Relaxed structures: P63mc MgTe(10-10) on R-3c Al2O3(01-12)

2 cells of MgTe(10-10) on 3 of Al2O3(01-12), with [1-210] along [2-1-10]; the film is strained by +4.3% and +3.2% in the plane and −3.4% along its normal. The learned potential PET-MAD placed the film on the substrate, for up to three pairs of terminations. DFT then relaxed up to 6 Å on each side of the interface, with the rest of the substrate held and the rest of the film rigid, and the same atoms of each slab alone.

The interface (60 Al, 20 Mg, 90 O and 20 Te atoms), relaxed in r2SCAN+rVV10:
190
Lattice="4.7491 0 0 0 15.3436 0 0 0 48" pbc="T T F"
O 3.141 1.017 6.697
O 3.983 3.575 6.699
O 3.141 6.132 6.697
O 3.983 8.689 6.699
O 3.141 11.246 6.697
O 3.983 13.803 6.699
Al 4.614 0.123 7.106
Al 2.51 2.68 7.106
Al 4.614 5.237 7.106
Al 2.51 7.795 7.106
Al 4.614 10.352 7.106
Al 2.51 12.909 7.106
O 0.93 1.597 7.612
O 1.445 4.154 7.612
O 0.93 6.712 7.612
O 1.445 9.268 7.612
O 0.93 11.826 7.612
O 1.445 14.383 7.612
Al 2.357 0.474 8.387
Al 0.019 3.032 8.388
Al 2.357 5.589 8.387
Al 0.019 8.146 8.388
Al 2.357 10.703 8.387
Al 0.019 13.261 8.388
O 3.11 2.291 8.836
O 4.014 4.849 8.837
O 3.11 7.406 8.836
O 4.014 9.964 8.837
O 3.11 12.521 8.836
O 4.014 15.078 8.837
O 1.638 0.562 10.113
O 0.736 3.118 10.114
O 1.638 5.676 10.113
O 0.736 8.232 10.114
O 1.638 10.791 10.113
O 0.736 13.347 10.114
Al 2.376 2.348 10.499
Al 4.748 4.905 10.5
Al 2.376 7.463 10.499
Al 4.748 10.02 10.5
Al 2.376 12.577 10.499
Al 4.748 15.134 10.5
O 3.829 1.233 11.207
O 3.295 3.791 11.207
O 3.829 6.348 11.207
O 3.295 8.905 11.207
O 3.829 11.462 11.207
O 3.295 14.02 11.207
Al 2.375 0.119 11.915
Al 0 2.676 11.915
Al 2.375 5.233 11.915
Al 0 7.79 11.915
Al 2.375 10.348 11.915
Al 0 12.905 11.915
O 1.647 1.909 12.27
O 0.727 4.466 12.27
O 1.647 7.023 12.27
O 0.727 9.58 12.27
O 1.647 12.138 12.27
O 0.727 14.695 12.27
O 3.102 0.206 13.616
O 4.022 2.763 13.616
O 3.102 5.32 13.616
O 4.022 7.878 13.616
O 3.102 10.435 13.616
O 4.022 12.992 13.616
Al 2.375 1.996 13.971
Al 0 4.553 13.971
Al 2.375 7.11 13.971
Al 0 9.668 13.971
Al 2.375 12.225 13.971
Al 0 14.782 13.971
O 0.92 0.881 14.679
O 1.454 3.438 14.679
O 0.92 5.996 14.679
O 1.454 8.553 14.679
O 0.92 11.11 14.679
O 1.454 13.667 14.679
Al 0 2.323 15.387
Al 2.375 4.881 15.387
Al 0 7.438 15.387
Al 2.375 9.995 15.387
Al 0 12.552 15.387
Al 2.375 15.11 15.387
O 3.102 1.556 15.742
O 4.022 4.114 15.742
O 3.102 6.671 15.742
O 4.022 9.228 15.742
O 3.102 11.785 15.742
O 4.022 14.343 15.742
O 0.727 2.411 17.087
O 1.647 4.968 17.087
O 0.727 7.525 17.087
O 1.647 10.082 17.087
O 0.727 12.64 17.087
O 1.647 15.197 17.087
Al 2.375 1.643 17.443
Al 0 4.201 17.443
Al 2.375 6.758 17.443
Al 0 9.315 17.443
Al 2.375 11.873 17.443
Al 0 14.43 17.443
O 3.839 0.526 18.139
O 3.295 3.086 18.144
O 3.818 5.641 18.139
O 3.285 8.198 18.139
O 3.829 10.758 18.144
O 3.305 13.312 18.139
Al 2.369 4.523 18.847
Al 4.729 7.088 18.846
Al 0.005 12.195 18.846
Al 2.394 14.76 18.845
Al 0.012 1.963 18.864
Al 2.363 9.635 18.864
O 1.664 1.195 19.245
O 0.729 3.761 19.241
O 1.613 6.31 19.225
O 0.71 8.867 19.244
O 1.645 11.432 19.241
O 0.761 13.982 19.225
O 4.041 2.034 20.532
O 3.083 4.618 20.539
O 3.965 7.11 20.51
O 3.083 9.706 20.532
O 4.04 12.29 20.539
O 3.158 14.782 20.51
Al 2.297 6.42 20.919
Al 0.077 14.092 20.919
Al 2.412 1.298 20.974
Al 4.733 3.791 20.962
Al 4.711 8.97 20.974
Al 2.391 11.463 20.962
O 0.987 0.143 21.697
O 1.449 2.727 21.708
O 0.884 5.272 21.74
O 1.387 7.814 21.697
O 0.925 10.399 21.708
O 1.49 12.944 21.739
Al 2.462 4.17 22.223
Al 4.59 6.759 22.214
Al 4.662 11.842 22.223
Al 2.532 14.431 22.214
Al 4.714 1.657 22.451
Al 2.409 9.329 22.45
O 3.201 0.718 22.631
O 3.949 3.337 22.645
O 3.922 8.389 22.63
O 3.174 11.008 22.645
O 3.045 5.896 22.747
O 4.078 13.567 22.747
Mg 2.415 6.489 24.577
Mg 4.707 14.162 24.576
Te 0.999 1.355 24.972
Te 1.375 9.026 24.972
Te 4.39 5.24 25.947
Te 2.733 12.912 25.947
Mg 3.476 2.526 26.02
Mg 3.648 10.198 26.02
Mg 3.612 6.326 28.489
Mg 3.512 13.998 28.489
Te 3.53 1.514 28.633
Te 3.593 9.186 28.633
Mg 1.187 2.524 29.801
Te 1.187 5.369 29.756
Mg 1.187 10.196 29.801
Te 1.187 13.04 29.756
Te 1.186 1.531 32.416
Mg 1.187 6.358 32.369
Te 1.186 9.203 32.416
Mg 1.187 14.03 32.369
Mg 3.561 2.524 33.609
Te 3.562 5.369 33.565
Mg 3.561 10.196 33.609
Te 3.562 13.04 33.565
Te 3.56 1.531 36.224
Mg 3.561 6.358 36.178
Te 3.56 9.203 36.224
Mg 3.561 14.03 36.178
Mg 1.185 2.552 37.365
Te 1.188 5.389 37.366
Mg 1.185 10.224 37.365
Te 1.188 13.06 37.366
Te 1.187 1.603 40.028
Te 1.187 9.275 40.028
Mg 1.188 6.334 40.051
Mg 1.188 14.006 40.051
Mg 3.559 2.995 40.556
Mg 3.559 10.667 40.556
Te 3.562 5.563 41.321
Te 3.562 13.235 41.321

The strained slab of P63mc MgTe(10-10) alone (20 Mg and 20 Te atoms), relaxed in r2SCAN+rVV10:
40
Lattice="4.7491 0 0 0 15.3436 0 0 0 30.24" pbc="T T F"
Te 1.186 1.699 6.789
Te 1.186 9.37 6.789
Mg 1.184 6.802 7.553
Mg 1.184 14.474 7.553
Mg 3.561 2.47 8.058
Te 3.56 5.411 8.084
Mg 3.561 10.142 8.058
Te 3.56 13.082 8.084
Te 3.561 1.525 10.745
Mg 3.56 6.361 10.745
Te 3.561 9.196 10.745
Mg 3.56 14.033 10.745
Mg 1.185 2.493 11.931
Te 1.186 5.338 11.887
Mg 1.185 10.165 11.931
Te 1.186 13.009 11.887
Te 1.184 1.5 14.546
Mg 1.185 6.327 14.5
Te 1.184 9.172 14.546
Mg 1.185 13.999 14.5
Mg 3.56 2.493 15.74
Te 3.56 5.338 15.696
Mg 3.56 10.165 15.74
Te 3.56 13.009 15.696
Mg 3.56 6.327 18.309
Mg 3.56 13.999 18.309
Te 3.559 1.5 18.355
Te 3.559 9.172 18.355
Mg 1.184 2.521 19.495
Te 1.186 5.358 19.496
Mg 1.184 10.193 19.495
Te 1.186 13.03 19.496
Te 1.185 1.572 22.158
Mg 1.186 6.303 22.182
Te 1.185 9.244 22.158
Mg 1.186 13.975 22.182
Mg 3.558 2.964 22.687
Mg 3.558 10.636 22.687
Te 3.56 5.532 23.451
Te 3.56 13.204 23.451
